Relaxed point defects in CuAsS (Pnma)

Each is one defect in a periodic cell, named by the atoms that it adds and removes. Nearby atoms may have rearranged, and its site needn't be the most stable one. Unless it was free, the lattice is the bulk crystal's, which may come from another functional.

As in place of one S atom (As25Cu24S23, charge -1), relaxed in r2SCAN+rVV10:
72
Lattice="0 0 -10.7709 0 -11.25 0 -11.2975 0 0" pbc="T T T"
Cu -9.339 -10.318 -10.457
Cu -9.341 -6.585 -10.429
Cu -9.338 -2.813 -10.435
As -5.498 -6.588 -9.967
As -5.496 -2.811 -9.972
As -5.477 -10.321 -9.947
S -1.916 -10.3 -9.828
S -1.897 -6.568 -9.84
S -1.896 -2.777 -9.835
S -7.562 -6.53 -9.03
S -7.559 -2.875 -9.034
As -11.125 -10.313 -8.94
As -7.598 -10.321 -8.907
As -11.135 -6.575 -8.9
As -11.13 -2.798 -8.902
Cu -3.689 -6.575 -8.451
Cu -3.674 -10.31 -8.422
Cu -3.691 -2.8 -8.449
Cu -7.626 -8.344 -7.68
Cu -7.593 -4.7 -7.686
Cu -7.623 -1.053 -7.691
As -0.146 -8.457 -7.277
As -0.144 -4.691 -7.282
As -0.138 -0.929 -7.275
S -3.741 -4.685 -7.168
S -3.772 -8.434 -7.144
S -3.768 -0.932 -7.146
S -9.416 -8.423 -6.282
S -9.394 -4.704 -6.317
S -9.406 -0.984 -6.282
As -5.834 -8.403 -6.188
As -5.786 -4.682 -6.181
As -5.833 -0.959 -6.195
Cu -1.967 -8.436 -5.775
Cu -1.953 -4.675 -5.785
Cu -1.963 -0.923 -5.777
Cu -9.331 -10.325 -5.035
Cu -9.334 -6.553 -4.998
Cu -9.335 -2.853 -4.995
As -5.511 -10.312 -4.587
As -5.466 -2.831 -4.555
S -1.907 -10.301 -4.473
As -5.473 -6.539 -4.548
S -1.898 -6.545 -4.497
S -1.897 -2.803 -4.494
S -7.563 -10.334 -3.623
S -7.546 -6.577 -3.616
S -7.539 -2.843 -3.621
As -11.146 -10.309 -3.525
As -11.156 -6.548 -3.514
As -11.155 -2.813 -3.511
Cu -3.692 -10.3 -3.062
Cu -3.654 -6.518 -3.065
Cu -3.657 -2.843 -3.066
Cu -7.593 -8.453 -2.319
Cu -7.607 -4.704 -2.31
Cu -7.593 -0.961 -2.324
As -0.16 -8.433 -1.89
As -0.167 -4.685 -1.871
As -0.154 -0.938 -1.887
S -3.721 -8.4 -1.797
S -3.716 -0.952 -1.801
S -3.707 -4.676 -1.724
S -9.398 -8.459 -0.951
S -9.405 -4.706 -0.934
S -9.392 -0.945 -0.949
As -5.773 -8.474 -0.818
As -5.786 -4.699 -0.812
As -5.772 -0.916 -0.822
Cu -1.963 -8.446 -0.373
Cu -1.961 -0.911 -0.374
Cu -1.94 -4.673 -0.316

S in place of one Cu atom (As24Cu23S25, charge -1), relaxed in r2SCAN+rVV10:
72
Lattice="0 0 -10.7709 0 -11.25 0 -11.2975 0 0" pbc="T T T"
Cu -9.373 -6.463 -10.274
Cu -9.367 -2.95 -10.279
As -5.519 -6.579 -9.951
As -5.52 -2.8 -9.952
As -5.486 -10.314 -9.903
S -1.81 -10.302 -9.831
S -1.918 -6.554 -9.827
S -1.914 -2.799 -9.819
S -7.562 -6.578 -8.964
S -7.562 -2.83 -8.96
As -11.008 -10.314 -8.92
S -7.486 -10.328 -8.935
As -11.19 -6.574 -8.829
As -11.18 -2.81 -8.831
Cu -3.708 -6.61 -8.452
Cu -3.71 -2.767 -8.451
Cu -3.605 -10.301 -8.436
Cu -7.609 -8.464 -7.682
Cu -7.629 -4.704 -7.687
Cu -7.605 -0.936 -7.681
As -0.161 -8.488 -7.226
S -3.777 -4.686 -7.228
As -0.189 -4.693 -7.229
As -0.156 -0.892 -7.231
S -3.723 -8.445 -7.119
S -3.718 -0.914 -7.131
S -9.398 -8.447 -6.273
S -9.421 -4.694 -6.311
S -9.394 -0.943 -6.278
As -5.791 -8.436 -6.181
As -5.797 -4.685 -6.209
As -5.782 -0.932 -6.183
Cu -2.037 -4.672 -5.802
Cu -1.955 -8.472 -5.685
Cu -1.953 -0.889 -5.687
Cu -9.288 -10.32 -4.984
Cu -9.371 -6.557 -5.014
Cu -9.372 -2.829 -5.014
As -5.423 -10.31 -4.561
As -5.479 -6.546 -4.573
As -5.478 -2.83 -4.576
S -1.993 -6.522 -4.494
S -1.993 -2.828 -4.488
S -1.777 -10.304 -4.363
S -7.548 -6.527 -3.674
S -7.548 -2.856 -3.678
S -7.48 -10.32 -3.621
As -11.233 -6.529 -3.566
As -11.231 -2.844 -3.562
As -10.947 -10.311 -3.278
Cu -3.608 -10.302 -3.027
Cu -3.709 -6.552 -3.009
Cu -3.713 -2.804 -3.009
Cu -7.572 -8.383 -2.403
Cu -7.58 -0.998 -2.395
Cu -7.616 -4.687 -2.325
As -0.232 -8.319 -1.92
As -0.181 -4.692 -1.889
As -0.226 -1.059 -1.909
S -3.779 -8.426 -1.727
S -3.747 -4.675 -1.712
S -3.779 -0.923 -1.727
S -9.452 -8.034 -1.109
S -9.455 -1.377 -1.105
S -9.415 -10.301 -0.853
S -9.412 -4.71 -0.946
As -5.854 -8.449 -0.791
As -5.825 -4.684 -0.795
As -5.854 -0.919 -0.789
Cu -1.982 -8.432 -0.341
Cu -1.952 -4.676 -0.333
Cu -1.988 -0.929 -0.336

S in place of one As atom (As23Cu24S25, charge -1), loosely relaxed in r2SCAN+rVV10:
72
Lattice="0 0 -10.7709 0 -11.25 0 -11.2975 0 0" pbc="T T T"
Cu -9.314 -6.579 -10.431
Cu -9.304 -2.815 -10.435
Cu -9.486 -10.341 -10.289
As -5.497 -10.311 -9.951
As -5.486 -6.565 -9.963
As -5.482 -2.812 -9.958
S -1.752 -10.3 -9.763
S -1.875 -6.538 -9.843
S -1.871 -2.804 -9.832
S -7.568 -10.323 -9.004
S -7.546 -6.566 -9.013
S -7.544 -2.822 -9.011
As -11.102 -6.521 -8.881
As -11.091 -2.853 -8.882
S -11.134 -10.343 -8.794
Cu -3.618 -10.291 -8.474
Cu -3.665 -6.564 -8.45
Cu -3.663 -2.818 -8.441
Cu -7.631 -8.438 -7.727
Cu -7.617 -4.691 -7.717
Cu -7.627 -0.947 -7.721
As -0.202 -8.228 -7.319
As -0.192 -4.696 -7.32
As -0.178 -1.135 -7.332
S -3.739 -0.923 -7.167
S -3.734 -8.429 -7.143
S -3.74 -4.689 -7.146
S -9.449 -8.46 -6.376
S -9.424 -4.713 -6.354
S -9.441 -0.957 -6.365
As -5.805 -8.436 -6.214
As -5.8 -4.686 -6.189
As -5.8 -0.931 -6.214
Cu -1.942 -0.98 -5.776
Cu -1.944 -8.389 -5.738
Cu -1.953 -4.685 -5.748
Cu -9.367 -10.328 -5.077
Cu -9.364 -6.598 -5.063
Cu -9.36 -2.832 -5.066
As -5.499 -10.311 -4.578
As -5.503 -6.575 -4.554
As -5.489 -2.803 -4.562
S -1.886 -10.314 -4.508
S -1.933 -6.534 -4.406
S -1.917 -2.818 -4.425
S -7.58 -10.32 -3.665
S -7.571 -2.808 -3.653
S -7.583 -6.583 -3.641
As -11.144 -10.317 -3.519
As -11.15 -6.56 -3.515
As -11.142 -2.813 -3.516
Cu -3.663 -10.313 -3.088
Cu -3.703 -6.584 -3.003
Cu -3.686 -2.793 -3.018
Cu -7.606 -4.686 -2.366
Cu -7.623 -8.457 -2.333
Cu -7.61 -0.932 -2.341
As -0.143 -8.449 -1.863
As -0.142 -4.692 -1.88
As -0.144 -0.941 -1.866
S -3.741 -4.683 -1.755
S -3.704 -8.467 -1.726
S -3.704 -0.907 -1.731
S -9.391 -8.487 -0.908
S -9.374 -4.701 -0.95
S -9.382 -0.933 -0.932
As -5.791 -8.444 -0.823
As -5.806 -4.682 -0.819
As -5.788 -0.928 -0.821
Cu -1.955 -4.667 -0.366
Cu -1.931 -8.454 -0.307
Cu -1.932 -0.894 -0.307

S in place of one As atom (As23Cu24S25, charge -3), loosely relaxed in r2SCAN+rVV10:
72
Lattice="0 0 -10.7709 0 -11.25 0 -11.2975 0 0" pbc="T T T"
Cu -9.342 -6.601 -10.439
Cu -9.328 -2.799 -10.424
Cu -9.523 -10.321 -10.2
S -2.714 -10.294 -10.213
As -5.476 -6.576 -9.968
As -5.47 -2.793 -9.974
As -5.167 -10.3 -9.894
S -1.846 -6.571 -9.813
S -1.84 -2.745 -9.805
S -7.58 -10.325 -9.093
S -7.556 -6.592 -9.035
S -7.539 -2.816 -9.03
As -11.064 -6.575 -8.831
As -11.061 -2.795 -8.83
S -11.163 -10.333 -8.648
Cu -3.662 -6.534 -8.466
Cu -3.655 -2.836 -8.464
Cu -3.445 -10.298 -8.079
Cu -7.621 -8.505 -7.776
Cu -7.671 -4.704 -7.775
Cu -7.604 -0.89 -7.779
As -0.21 -4.692 -7.371
As -0.099 -8.462 -7.346
As -0.076 -0.937 -7.32
S -3.697 -8.341 -7.069
S -3.759 -4.679 -7.134
S -3.687 -1.011 -7.081
S -9.444 -4.699 -6.362
S -9.364 -8.444 -6.318
S -9.334 -0.994 -6.308
As -5.81 -8.44 -6.223
As -5.866 -4.694 -6.247
As -5.798 -0.944 -6.225
Cu -1.847 -8.458 -5.76
Cu -1.939 -4.687 -5.78
Cu -1.846 -0.934 -5.76
Cu -9.353 -10.338 -5.054
Cu -9.36 -6.565 -5.05
Cu -9.354 -2.856 -5.003
As -5.494 -10.322 -4.581
As -5.531 -6.551 -4.596
As -5.524 -2.854 -4.603
S -1.869 -6.55 -4.47
S -1.866 -2.822 -4.464
S -1.887 -10.314 -4.434
S -7.562 -10.322 -3.63
S -7.587 -6.581 -3.61
S -7.564 -2.815 -3.592
As -11.128 -10.312 -3.488
As -11.127 -6.557 -3.487
As -11.13 -2.808 -3.469
Cu -3.689 -6.449 -3.147
Cu -3.689 -2.915 -3.142
Cu -3.683 -10.302 -3.046
Cu -7.634 -8.465 -2.291
Cu -7.587 -4.7 -2.318
Cu -7.619 -0.919 -2.286
S -3.785 -8.331 -1.912
As -0.138 -4.692 -1.854
S -3.785 -1.027 -1.917
As -0.177 -8.448 -1.848
As -0.171 -0.925 -1.836
S -3.678 -4.683 -1.728
S -9.429 -8.525 -0.891
S -9.366 -4.701 -0.929
S -9.415 -0.889 -0.891
As -5.749 -8.484 -0.804
As -5.769 -4.683 -0.809
As -5.74 -0.874 -0.798
Cu -2.032 -8.393 -0.407
Cu -2.041 -0.947 -0.416
Cu -1.91 -4.65 -0.291

S in place of one As atom (As23Cu24S25, charge -2, atomic moments summing to 0.5 μB), loosely relaxed in r2SCAN+rVV10:
72
Lattice="0 0 -10.7709 0 -11.25 0 -11.2975 0 0" pbc="T T T"
Cu -9.329 -6.601 -10.427
Cu -9.322 -2.796 -10.419
Cu -9.497 -10.315 -10.203
S -2.71 -10.295 -10.215
As -5.475 -6.573 -9.975
As -5.474 -2.803 -9.979
As -5.165 -10.305 -9.9
S -1.863 -6.573 -9.832
S -1.857 -2.751 -9.824
S -7.568 -10.325 -9.082
S -7.542 -6.591 -9.034
S -7.533 -2.817 -9.03
As -11.094 -6.595 -8.862
As -11.089 -2.781 -8.858
S -11.159 -10.33 -8.68
Cu -3.666 -6.53 -8.465
Cu -3.664 -2.832 -8.465
Cu -3.438 -10.293 -8.081
Cu -7.619 -8.503 -7.774
Cu -7.665 -4.704 -7.77
Cu -7.602 -0.892 -7.776
As -0.094 -8.495 -7.314
As -0.177 -4.693 -7.345
As -0.074 -0.907 -7.292
S -3.711 -8.339 -7.072
S -3.76 -4.675 -7.136
S -3.699 -1.005 -7.086
S -9.36 -8.445 -6.306
S -9.427 -4.7 -6.34
S -9.334 -0.986 -6.298
As -5.818 -8.436 -6.218
As -5.862 -4.694 -6.249
As -5.802 -0.953 -6.222
Cu -1.872 -8.459 -5.757
Cu -1.941 -4.687 -5.787
Cu -1.871 -0.927 -5.756
Cu -9.338 -10.335 -5.032
Cu -9.344 -6.568 -5.034
Cu -9.341 -2.851 -4.997
As -5.492 -10.324 -4.584
As -5.533 -6.548 -4.598
As -5.528 -2.857 -4.604
S -1.86 -6.552 -4.488
S -1.858 -2.82 -4.484
S -1.888 -10.312 -4.439
S -7.549 -10.323 -3.619
S -7.577 -6.582 -3.599
S -7.56 -2.817 -3.583
As -11.135 -10.311 -3.486
As -11.128 -6.559 -3.49
As -11.13 -2.807 -3.476
Cu -3.686 -6.451 -3.161
Cu -3.686 -2.911 -3.16
Cu -3.685 -10.302 -3.05
Cu -7.625 -8.465 -2.282
Cu -7.596 -4.702 -2.308
Cu -7.618 -0.923 -2.278
S -3.785 -8.33 -1.919
As -0.139 -4.688 -1.851
S -3.791 -1.028 -1.926
As -0.17 -8.446 -1.839
As -0.171 -0.924 -1.826
S -3.69 -4.68 -1.742
S -9.422 -8.518 -0.882
S -9.376 -4.701 -0.912
S -9.415 -0.887 -0.88
As -5.741 -8.484 -0.803
As -5.769 -4.687 -0.819
As -5.739 -0.881 -0.798
Cu -2.04 -8.4 -0.42
Cu -2.056 -0.946 -0.427
Cu -1.928 -4.656 -0.304

One interstitial Cu atom (As48Cu49S48, charge +1), relaxed in r2SCAN+rVV10:
145
Lattice="0 11.25 10.7709 0 11.25 -10.7709 -11.2975 0 10.7709" pbc="T T T"
As -0.174 10.308 -7.252
As -0.168 14.062 -7.258
Cu -1.98 14.064 -5.752
Cu -1.978 10.323 -5.727
As -5.494 12.182 -4.563
S -1.913 8.438 -4.45
S -1.91 12.198 -4.443
S -1.909 15.928 -4.443
Cu -3.696 8.43 -3.058
Cu -3.681 12.176 -3.036
Cu -7.64 10.298 -2.341
As -0.177 2.81 -1.879
As -0.165 6.557 -1.862
As -0.163 10.304 -1.873
As -0.095 14.062 -1.938
As -0.162 17.818 -1.873
S -3.75 6.565 -1.753
S -3.755 10.305 -1.76
S -3.772 14.061 -1.735
As -5.921 14.059 -0.874
As -5.819 10.267 -0.84
Cu -1.981 2.813 -0.366
Cu -1.98 10.304 -0.364
Cu -1.835 14.064 -0.42
Cu -1.976 17.823 -0.366
Cu -1.976 6.553 -0.345
Cu -9.355 12.184 0.373
As -5.496 4.677 0.823
As -5.505 8.407 0.814
As -5.576 12.148 0.806
Cu -3.917 14.045 0.836
As -5.57 15.962 0.802
S -1.916 0.944 0.936
S -1.917 4.68 0.936
S -1.909 8.439 0.931
S -1.897 12.183 0.93
S -1.889 15.943 0.928
S -1.908 19.688 0.93
S -7.561 8.432 1.767
S -7.603 12.189 1.802
S -7.599 15.924 1.797
As -11.16 12.183 1.885
Cu -3.686 4.691 2.344
Cu -3.691 8.416 2.319
Cu -3.69 19.699 2.319
Cu -3.705 12.127 2.36
Cu -3.695 15.98 2.355
Cu -7.624 6.55 3.043
Cu -7.634 10.298 3.067
Cu -7.629 14.059 3.093
Cu -7.632 17.814 3.053
As -0.172 6.564 3.517
As -0.161 10.313 3.519
As -0.148 14.061 3.506
As -0.162 17.81 3.518
S -3.755 2.81 3.625
S -3.748 6.56 3.633
S -3.753 10.28 3.633
S -3.734 14.058 3.647
S -3.751 17.833 3.628
S -3.747 21.557 3.632
S -9.399 6.564 4.452
S -9.412 10.292 4.46
S -9.415 14.059 4.47
As -5.808 2.812 4.58
As -5.811 6.557 4.566
As -5.819 10.308 4.573
As -5.806 14.061 4.585
As -5.818 17.813 4.567
Cu -1.977 6.552 5.043
Cu -1.972 10.319 5.037
Cu -1.937 14.064 5.037
Cu -1.973 17.807 5.036
Cu -9.34 4.693 5.739
Cu -9.324 12.17 5.727
Cu -9.324 15.951 5.727
Cu -9.342 8.423 5.762
As -5.494 4.686 6.208
As -5.504 8.431 6.2
As -5.492 12.177 6.209
As -5.493 15.94 6.207
As -5.505 19.684 6.198
S -1.911 8.438 6.32
S -1.904 12.189 6.322
S -1.905 15.937 6.323
S -7.564 0.913 7.137
S -7.563 4.703 7.138
S -7.561 8.443 7.148
S -7.556 12.192 7.14
S -7.556 15.926 7.14
S -7.562 19.672 7.145
As -11.134 12.158 7.238
As -11.133 15.964 7.237
As -11.145 4.69 7.266
As -11.155 8.427 7.267
Cu -3.681 4.697 7.735
Cu -3.694 8.443 7.712
Cu -3.679 12.176 7.729
Cu -3.681 15.947 7.728
Cu -7.729 2.807 8.357
Cu -7.636 6.568 8.43
Cu -7.626 10.323 8.428
Cu -7.598 14.058 8.439
Cu -7.626 17.796 8.427
As -0.164 10.315 8.908
S -3.752 6.569 9.011
S -3.75 10.307 9.017
S -3.748 14.062 9
S -9.423 2.807 9.848
S -9.401 6.554 9.848
S -9.401 10.295 9.837
S -9.376 14.057 9.841
S -9.4 17.822 9.836
S -9.402 21.56 9.85
As -5.816 6.602 9.931
As -5.816 10.331 9.948
As -5.816 17.79 9.949
As -5.798 14.059 9.958
Cu -1.976 10.323 10.424
Cu -9.352 4.683 11.142
Cu -9.342 8.428 11.144
Cu -9.325 12.171 11.115
Cu -9.323 15.947 11.115
Cu -9.342 19.686 11.145
As -5.503 8.457 11.584
As -5.495 12.187 11.595
S -7.56 8.436 12.535
S -7.559 12.194 12.533
S -7.559 15.924 12.534
As -11.124 12.177 12.649
As -11.119 15.944 12.65
As -11.16 4.686 12.652
As -11.152 8.435 12.652
As -11.152 19.686 12.653
Cu -3.685 12.179 13.115
Cu -7.623 10.318 13.815
Cu -7.618 14.058 13.845
S -9.408 6.574 15.223
S -9.398 10.303 15.223
S -9.398 14.06 15.235
As -5.81 10.316 15.336
Cu -9.344 8.439 16.528
Cu -9.339 12.175 16.506
As -11.154 8.443 18.037
As -11.144 12.182 18.036
